Relaxed surfaces of GaScO3 (C2/m)

Miller indices refer to the conventional cell with roughly a = 12.7 Å, b = 3.2 Å, c = 5.9 Å, beta = 102.5°. A slab's termination, or an adsorbate's site, needn't be the most stable one. Unless it was free, the lattice is the bulk crystal's, which may come from another functional.

A (100) slab (4 Ga, 12 O and 4 Sc atoms), relaxed in r2SCAN:
20
Lattice="3.1667 0 0 0 5.9488 0 0 0 25.4612" pbc="T T F"
O 0 0.405 7.548
O 0 3.08 7.575
Sc 1.583 1.738 7.81
Ga 0 4.723 8.403
O 1.583 4.738 9.424
O 1.583 1.712 9.831
Ga 0 1.756 10.815
Sc 1.583 4.677 11.504
O 0 3.385 11.624
O 0 0.18 11.768
O 1.583 4.885 13.693
O 1.583 1.68 13.837
Sc 0 0.388 13.957
Ga 1.583 3.309 14.646
O 0 3.353 15.63
O 0 0.327 16.037
Ga 1.583 0.342 17.058
Sc 0 3.327 17.651
O 1.583 1.985 17.887
O 1.583 4.66 17.913

A (100) slab with F added as an adsorbate (1 F, 8 Ga, 24 O and 8 Sc atoms, net moment 1 μB), relaxed in r2SCAN with the first 26 atoms held:
41
Lattice="-6.3333 0 0 -3.1667 -5.9488 0 0 0 25.4612" pbc="T T F"
O -6.333 -5.544 6.298
O -3.167 -5.544 6.298
O -6.333 -2.869 6.325
O -3.167 -2.869 6.325
Sc -7.917 -4.211 6.56
Sc -4.75 -4.211 6.56
Ga -6.333 -1.226 7.153
Ga -3.167 -1.226 7.153
O -4.75 -1.211 8.174
O -1.583 -1.211 8.174
O -7.917 -4.237 8.581
O -4.75 -4.237 8.581
Ga -6.333 -4.193 9.565
Ga -3.167 -4.193 9.565
Sc -4.75 -1.272 10.254
Sc -1.583 -1.272 10.254
O -6.333 -2.564 10.374
O -3.167 -2.564 10.374
O -6.333 -5.769 10.518
O -3.167 -5.769 10.518
O -4.75 -1.064 12.443
O -1.583 -1.064 12.443
O -7.917 -4.268 12.587
O -4.75 -4.268 12.587
Sc -6.333 -5.561 12.707
Sc -3.167 -5.561 12.707
Ga -4.747 -2.637 13.42
Ga -1.584 -2.637 13.42
O -6.332 -2.62 14.374
O -3.165 -2.581 14.456
O -6.337 -5.73 14.756
O -3.17 -5.642 14.754
Ga -7.928 -5.661 15.791
Ga -4.746 -5.659 15.791
Sc -6.334 -2.662 16.413
O -7.891 -4.018 16.568
O -4.782 -4.018 16.571
O -4.781 -1.324 16.63
O -1.558 -1.324 16.627
Sc -3.169 -2.669 16.932
F -3.16 -2.727 18.772

A (100) slab with F added as an adsorbate (1 F, 8 Ga, 24 O and 8 Sc atoms, net moment 1 μB), relaxed in r2SCAN with the first 26 atoms held:
41
Lattice="-6.3333 0 0 -3.1667 -5.9488 0 0 0 25.4612" pbc="T T F"
O -6.333 -5.544 6.298
O -3.167 -5.544 6.298
O -6.333 -2.869 6.325
O -3.167 -2.869 6.325
Sc -7.917 -4.211 6.56
Sc -4.75 -4.211 6.56
Ga -6.333 -1.226 7.153
Ga -3.167 -1.226 7.153
O -4.75 -1.211 8.174
O -1.583 -1.211 8.174
O -7.917 -4.237 8.581
O -4.75 -4.237 8.581
Ga -6.333 -4.193 9.565
Ga -3.167 -4.193 9.565
Sc -4.75 -1.272 10.254
Sc -1.583 -1.272 10.254
O -6.333 -2.564 10.374
O -3.167 -2.564 10.374
O -6.333 -5.769 10.518
O -3.167 -5.769 10.518
O -4.75 -1.064 12.443
O -1.583 -1.064 12.443
O -7.917 -4.268 12.587
O -4.75 -4.268 12.587
Sc -6.333 -5.561 12.707
Sc -3.167 -5.561 12.707
Ga -4.75 -2.637 13.394
Ga -1.582 -2.637 13.394
O -6.333 -2.608 14.337
O -3.166 -2.536 14.348
O -3.166 -5.652 14.802
O -6.333 -5.672 14.893
Ga -8.069 -5.634 16.07
Ga -4.596 -5.634 16.07
Sc -3.166 -2.747 16.389
Sc -6.332 -2.531 16.37
O -7.782 -3.913 16.503
O -4.882 -3.913 16.504
O -4.626 -1.378 16.618
O -1.705 -1.378 16.619
F -3.165 -5.561 17.464

A (100) slab with F added as an adsorbate (1 F, 8 Ga, 24 O and 8 Sc atoms, net moment 1 μB), relaxed in r2SCAN with the first 26 atoms held:
41
Lattice="-6.3333 0 0 -3.1667 -5.9488 0 0 0 25.4612" pbc="T T F"
O -6.333 -5.544 6.298
O -3.167 -5.544 6.298
O -6.333 -2.869 6.325
O -3.167 -2.869 6.325
Sc -7.917 -4.211 6.56
Sc -4.75 -4.211 6.56
Ga -6.333 -1.226 7.153
Ga -3.167 -1.226 7.153
O -4.75 -1.211 8.174
O -1.583 -1.211 8.174
O -7.917 -4.237 8.581
O -4.75 -4.237 8.581
Ga -6.333 -4.193 9.565
Ga -3.167 -4.193 9.565
Sc -4.75 -1.272 10.254
Sc -1.583 -1.272 10.254
O -6.333 -2.564 10.374
O -3.167 -2.564 10.374
O -6.333 -5.769 10.518
O -3.167 -5.769 10.518
O -4.75 -1.064 12.443
O -1.583 -1.064 12.443
O -7.917 -4.268 12.587
O -4.75 -4.268 12.587
Sc -6.333 -5.561 12.707
Sc -3.167 -5.561 12.707
Ga -4.776 -2.644 13.423
Ga -1.566 -2.635 13.429
O -6.336 -2.599 14.441
O -3.173 -2.586 14.399
O -6.322 -5.649 14.778
O -3.158 -5.635 14.772
Ga -7.91 -5.719 15.722
Ga -4.738 -5.587 15.807
O -7.987 -4.007 16.442
Sc -3.198 -2.543 16.422
O -4.708 -3.941 16.586
Sc -6.327 -2.614 16.594
O -1.598 -1.266 16.627
O -4.757 -1.272 16.728
F -7.091 -3.387 18.271
